Relaxed structures: Pnnm CuSe2(010) on R-3m RbSmS2(10-14)

6 cells of CuSe2(010) on 3 of RbSmS2(10-14), with [100] along [3-2-1-1]; the film is strained by +1.1% and −1.5% in the plane and +0.5% along its normal. The learned potential PET-MAD placed the film on the substrate, for up to three pairs of terminations. DFT then relaxed up to 6 Å on each side of the interface, with the rest of the substrate held and the rest of the film rigid, and the same atoms of each slab alone.

The interface (24 Cu, 18 Rb, 36 S, 48 Se and 18 Sm atoms), relaxed in r2SCAN+rVV10:
144
Lattice="4.1383 9.0048 0 -8.2766 9.0048 0 0 0 43.2" pbc="T T F"
Rb -6.202 8.538 7.146
Rb -2.064 8.538 7.146
Rb 2.074 8.538 7.146
S 0.002 2.267 7.166
S -4.136 11.272 7.166
S 0.002 11.272 7.166
Sm -2.07 3.978 7.587
S -4.136 5.889 7.582
S 0.002 5.889 7.582
Sm -6.208 12.982 7.587
Sm -2.07 12.982 7.587
S -4.136 14.894 7.582
S -2.068 4.085 10.214
S -6.207 13.09 10.214
S -2.068 13.09 10.214
Rb 0.001 1.409 10.321
Sm -4.139 5.984 10.33
Sm -0.001 5.984 10.33
Rb -4.137 10.414 10.321
Rb 0.001 10.414 10.321
Sm -4.139 14.988 10.33
S -6.208 7.82 10.547
S -2.07 7.82 10.547
S 2.069 7.82 10.547
S -4.138 5.892 13.098
S 0 5.892 13.098
S -4.138 14.896 13.098
Rb -2.069 3.299 13.312
Sm -6.207 7.802 13.312
Sm -2.069 7.802 13.312
Sm 2.069 7.802 13.312
Rb -6.207 12.304 13.312
Rb -2.069 12.304 13.312
S 0 0.707 13.525
S -4.138 9.712 13.525
S 0 9.712 13.525
S -6.207 7.793 16.136
S -2.069 7.793 16.136
S 2.069 7.793 16.136
Sm 0 0.699 16.349
Rb -4.138 5.201 16.349
Rb 0 5.201 16.349
Sm -4.138 9.704 16.349
Sm 0 9.704 16.349
Rb -4.138 14.206 16.349
S -2.069 2.609 16.563
S -6.207 11.614 16.563
S -2.069 11.614 16.563
S -0.023 0.664 19.174
S -4.131 9.679 19.19
S 0.004 9.679 19.18
Rb -2.081 7.122 19.345
Sm -2.077 2.564 19.38
Rb -6.207 7.12 19.378
Rb 2.065 7.096 19.417
Sm -6.212 11.55 19.365
Sm -2.067 11.564 19.386
S -4.137 4.514 19.547
S -0.008 4.495 19.498
S -4.149 13.488 19.571
S -6.28 11.577 22.118
S -2.093 2.653 22.216
Sm -0.006 4.543 22.22
S -2.02 11.671 22.18
Sm -4.106 4.581 22.274
Sm -4.191 13.464 22.296
S -2.043 6.46 22.508
Rb 0.05 8.999 22.51
Rb 4.093 9.027 22.474
S -2.118 15.367 22.553
S 2.079 6.275 22.716
Rb -4.096 9.118 22.752
Se -3.376 5.739 25.139
Se -4.646 12.124 25.223
Se 0.14 4.471 25.294
Se -6.821 7.453 25.287
Se -1.397 10.38 25.291
Se 2.119 9.006 25.35
Cu -1.112 6.398 26.111
Cu -4.505 7.76 26.102
Se -5.555 10.055 26.13
Cu -5.869 14.049 26.098
Cu -7.938 9.482 26.169
Cu 0.936 10.948 26.21
Cu -2.449 12.443 26.223
Se -0.783 2.641 26.507
Se 1.274 7.174 26.567
Se -2.166 8.563 26.579
Se -3.542 14.666 26.582
Se -0.137 13.091 26.675
Se -1.502 5.565 28.439
Se -4.939 7.07 28.435
Se -6.302 13.084 28.428
Se -4.207 17.611 28.448
Se 0.568 10.07 28.498
Se -2.907 11.563 28.491
Cu -0.409 3.453 29.13
Cu 1.658 7.938 29.143
Cu -3.872 4.922 29.15
Cu -1.798 9.421 29.157
Cu -3.163 15.468 29.196
Cu -5.228 11.001 29.265
Se -0.72 7.288 29.823
Se -4.171 8.823 29.793
Se -7.572 10.349 29.805
Se 1.375 11.808 29.847
Se -5.533 14.812 29.819
Se -2.108 13.303 29.855
Se -0.007 4.31 31.587
Se -3.456 5.811 31.587
Se 2.062 8.812 31.587
Se -1.387 10.313 31.587
Se -4.835 11.814 31.587
Se -2.766 16.316 31.587
Cu -1.096 6.443 32.315
Cu -4.544 7.944 32.315
Cu -7.993 9.445 32.315
Cu 0.974 10.946 32.315
Cu -2.475 12.447 32.315
Cu -5.924 13.947 32.315
Se -0.806 2.586 32.955
Se 1.263 7.088 32.955
Se -2.186 8.589 32.955
Se -5.634 10.09 32.955
Se -0.117 13.092 32.955
Se -3.565 14.592 32.955
Se -1.459 5.653 34.87
Se -4.907 7.154 34.87
Se 0.61 10.156 34.87
Se -2.838 11.656 34.87
Se -6.287 13.157 34.87
Se -4.218 17.66 34.87
Cu -0.415 3.41 35.242
Cu -3.863 4.911 35.242
Cu 1.654 7.913 35.242
Cu -1.794 9.414 35.242
Cu -5.243 10.914 35.242
Cu -3.174 15.417 35.242
Se -2.699 2.937 36.153
Se -0.63 7.439 36.153
Se -4.079 8.94 36.153
Se -7.527 10.441 36.153
Se -2.01 13.442 36.153
Se -5.458 14.943 36.153

The strained slab of Pnnm CuSe2(010) alone (24 Cu and 48 Se atoms), relaxed in r2SCAN+rVV10:
72
Lattice="4.1383 9.0048 0 -8.2766 9.0048 0 0 0 24" pbc="T T F"
Se 0.049 4.422 6.546
Se -3.4 5.923 6.546
Se 2.119 8.925 6.544
Se -1.33 10.426 6.545
Se -4.778 11.927 6.546
Se -2.71 16.429 6.546
Cu -1.109 6.4 7.454
Cu -4.558 7.902 7.454
Cu -8.007 9.402 7.455
Cu 0.96 10.902 7.454
Cu -2.489 12.404 7.455
Cu -5.937 13.904 7.454
Se -0.791 2.607 7.804
Se 1.278 7.109 7.801
Se -2.171 8.61 7.802
Se -5.619 10.111 7.803
Se -0.101 13.113 7.803
Se -3.55 14.614 7.803
Se -1.503 5.564 9.753
Se -4.952 7.065 9.753
Se 0.566 10.066 9.753
Se -2.883 11.567 9.753
Se -6.332 13.068 9.753
Se -4.262 17.57 9.754
Cu -0.422 3.431 10.445
Cu -3.87 4.932 10.444
Cu 1.648 7.934 10.445
Cu -1.801 9.436 10.447
Cu -5.25 10.936 10.445
Cu -3.18 15.438 10.445
Se -0.715 7.3 11.113
Se -4.163 8.801 11.113
Se -7.612 10.302 11.113
Se 1.354 11.803 11.113
Se -2.094 13.303 11.113
Se -5.543 14.804 11.113
Se -0.016 4.296 12.866
Se -3.465 5.796 12.866
Se 2.053 8.798 12.866
Se -1.395 10.299 12.866
Se -4.844 11.8 12.866
Se -2.775 16.302 12.866
Cu -1.104 6.429 13.594
Cu -4.553 7.93 13.594
Cu -8.001 9.431 13.594
Cu 0.965 10.932 13.594
Cu -2.483 12.432 13.594
Cu -5.932 13.933 13.594
Se -0.815 2.572 14.233
Se 1.254 7.074 14.233
Se -2.194 8.575 14.233
Se -5.643 10.076 14.233
Se -0.125 13.078 14.233
Se -3.574 14.578 14.233
Se -1.467 5.639 16.149
Se -4.916 7.14 16.149
Se 0.602 10.141 16.149
Se -2.847 11.642 16.149
Se -6.295 13.143 16.149
Se -4.226 17.645 16.149
Cu -0.423 3.396 16.521
Cu -3.872 4.897 16.521
Cu 1.646 7.899 16.521
Cu -1.803 9.399 16.521
Cu -5.251 10.9 16.521
Cu -3.182 15.403 16.521
Se -0.639 7.425 17.432
Se -4.087 8.926 17.432
Se -7.536 10.427 17.432
Se 1.431 11.927 17.432
Se -2.018 13.428 17.432
Se -5.467 14.929 17.432
